Relaxed structures from a DFT study of one Sn atom on free-standing pristine monolayer 1T-TiS2

They can include metastable forms and reference structures, such as a clean host or a free molecule. Learned potentials proposed many of the starting structures, and made any amorphous part.

A slab (S32SnTi16, net moment 1 μB), relaxed in r2SCAN+rVV10:
49
Lattice="13.645 0 0 -6.8225 11.8169 0 0 0 17" pbc="T T F"
S 7.68 8.331 6.248
S -4.228 11.339 6.247
S 0.853 2.446 6.323
S 4.298 2.472 6.294
S 7.676 2.461 6.324
S 11.053 2.474 6.293
S -0.858 5.412 6.294
S 2.565 5.412 6.295
S 5.979 5.381 6.295
S 9.376 5.381 6.297
S -2.568 8.375 6.317
S 0.853 8.378 6.294
S 4.278 8.376 6.324
S -0.826 11.346 6.295
S 2.532 11.349 6.292
S 5.935 11.344 6.252
Ti 7.669 10.34 7.475
Ti 2.636 1.523 7.667
Ti 12.707 1.53 7.666
Ti -2.555 4.439 7.731
Ti 0.851 4.443 7.692
Ti 4.251 4.435 7.731
Ti 5.969 7.29 7.668
Ti 9.38 7.297 7.669
Ti -0.852 7.385 7.689
Ti 2.554 7.387 7.691
Ti 0.845 10.331 7.729
Ti -2.486 10.388 7.668
Ti 4.176 10.394 7.666
Ti 5.996 1.494 7.757
Ti 9.347 1.496 7.756
Ti 7.673 4.4 7.758
S 0.851 0.491 9.084
S 4.257 0.491 9.124
S 11.085 0.492 9.122
S -0.857 3.442 9.117
S 2.556 3.443 9.117
S -2.567 6.406 9.12
S 0.849 6.402 9.111
S 4.266 6.405 9.118
S 7.672 6.406 9.125
S -4.265 9.356 9.087
S -0.861 9.36 9.119
S 2.559 9.361 9.116
S 5.969 9.356 9.084
S 7.67 0.489 9.16
S 5.96 3.451 9.158
S 9.381 3.452 9.161
Sn 7.669 10.341 10.753

A slab (S32SnTi16, net moment 1 μB), relaxed in r2SCAN+rVV10:
49
Lattice="13.645 0 0 -6.8225 11.8169 0 0 0 17" pbc="T T F"
S 0.924 2.455 6.249
S 6.009 11.264 6.247
S 4.326 2.462 6.297
S 7.682 2.464 6.293
S 11.085 2.461 6.252
S -0.817 5.381 6.325
S 2.627 5.404 6.295
S 6.005 5.394 6.324
S 9.381 5.407 6.293
S -2.529 8.346 6.295
S 0.894 8.346 6.296
S 4.307 8.314 6.294
S 7.705 8.315 6.296
S -4.239 11.308 6.317
S -0.818 11.311 6.295
S 2.607 11.31 6.322
Ti -0.825 1.46 7.473
Ti 5.999 1.446 7.73
Ti 2.666 1.503 7.669
Ti 9.329 1.509 7.666
Ti 0.966 4.461 7.668
Ti 11.033 4.465 7.668
Ti -4.227 7.375 7.733
Ti -0.821 7.377 7.693
Ti 2.584 7.372 7.732
Ti 4.299 10.228 7.667
Ti 7.707 10.231 7.671
Ti -2.524 10.319 7.69
Ti 0.882 10.318 7.69
Ti 4.326 4.427 7.758
Ti 7.677 4.431 7.757
Ti 6.004 7.335 7.758
S 0.886 0.473 9.086
S 4.291 0.478 9.12
S 7.712 0.479 9.116
S 11.122 0.475 9.083
S -0.82 3.424 9.083
S 2.587 3.426 9.124
S 9.416 3.427 9.123
S -2.528 6.377 9.118
S 0.886 6.377 9.118
S -4.237 9.339 9.122
S -0.82 9.337 9.111
S 2.596 9.339 9.118
S 6.002 9.341 9.125
S 6 3.424 9.161
S 4.29 6.387 9.158
S 7.71 6.387 9.163
Sn -0.823 1.46 10.753

A slab (S32SnTi16, net moment 1 μB), relaxed in r2SCAN+rVV10:
49
Lattice="13.645 0 0 -6.8225 11.8169 0 0 0 17" pbc="T T F"
S 0.898 2.454 6.272
S 4.311 2.465 6.271
S 7.676 2.468 6.268
S 11.094 2.457 6.269
S -0.826 5.413 6.264
S 2.593 5.404 6.273
S 5.995 5.384 6.268
S 9.399 5.406 6.274
S 4.301 8.347 6.268
S 7.696 8.346 6.268
S -2.53 8.363 6.265
S 0.877 8.362 6.262
S -4.228 11.331 6.271
S -0.828 11.328 6.274
S 2.576 11.333 6.269
S 6 11.317 6.29
Ti -0.834 1.539 7.601
Ti 9.302 1.537 7.647
Ti -5.894 10.304 7.607
Ti 4.235 10.306 7.6
Ti 2.679 1.531 7.651
Ti 5.993 1.463 7.731
Ti 4.282 4.435 7.729
Ti 7.707 4.436 7.729
Ti -2.538 4.454 7.674
Ti 0.879 4.451 7.674
Ti 5.995 7.268 7.652
Ti -4.226 7.372 7.674
Ti -0.831 7.383 7.672
Ti 2.566 7.371 7.67
Ti -2.516 10.325 7.673
Ti 0.859 10.325 7.668
S 0.887 0.495 9.11
S 4.285 0.491 9.104
S 7.7 0.492 9.101
S 11.097 0.497 9.106
S -0.832 3.439 9.08
S 2.58 3.444 9.102
S 5.992 3.445 9.122
S 9.405 3.443 9.103
S -2.534 6.399 9.097
S 0.874 6.401 9.094
S 4.288 6.399 9.102
S 7.699 6.401 9.106
S 5.993 9.332 9.109
S -4.245 9.354 9.084
S -0.828 9.351 9.095
S 2.586 9.355 9.079
Sn 5.99 11.318 10.738

A slab (S32SnTi16, net moment 1 μB), relaxed in r2SCAN+rVV10:
49
Lattice="13.645 0 0 -6.8225 11.8169 0 0 0 17" pbc="T T F"
Sn -0.84 1.456 6.248
S -2.549 8.345 7.839
S 0.872 8.346 7.84
S -0.838 11.308 7.837
S 0.862 2.439 7.915
S 4.273 2.437 7.882
S 7.692 2.438 7.878
S 11.096 2.443 7.913
S -0.84 5.39 7.876
S 2.565 5.392 7.882
S 5.983 5.395 7.888
S 9.399 5.392 7.881
S 4.277 8.354 7.881
S 7.689 8.356 7.885
S -4.255 11.306 7.877
S 2.574 11.306 7.873
S 5.98 11.306 7.917
Ti -0.842 7.396 9.24
Ti -2.513 10.301 9.241
Ti 0.836 10.305 9.242
Ti 2.659 1.407 9.333
Ti 9.313 1.408 9.327
Ti 5.985 1.464 9.268
Ti 4.287 4.416 9.304
Ti 7.685 4.409 9.31
Ti -2.544 4.497 9.333
Ti 0.868 4.503 9.333
Ti 2.577 7.363 9.267
Ti 5.98 7.359 9.312
Ti 9.382 7.355 9.269
Ti -5.871 10.271 9.336
Ti 4.193 10.273 9.331
Ti 12.805 1.452 9.524
S 4.299 0.446 10.706
S 7.657 0.449 10.705
S 0.894 0.45 10.749
S 2.553 3.419 10.674
S 5.977 3.419 10.705
S 9.399 3.419 10.682
S -2.545 6.415 10.702
S 0.851 6.414 10.703
S 4.266 6.383 10.704
S 7.691 6.383 10.705
S -4.223 9.321 10.706
S -0.846 9.334 10.675
S 2.533 9.323 10.705
S 5.976 9.348 10.679
S 11.058 0.454 10.752
S -0.851 3.463 10.751
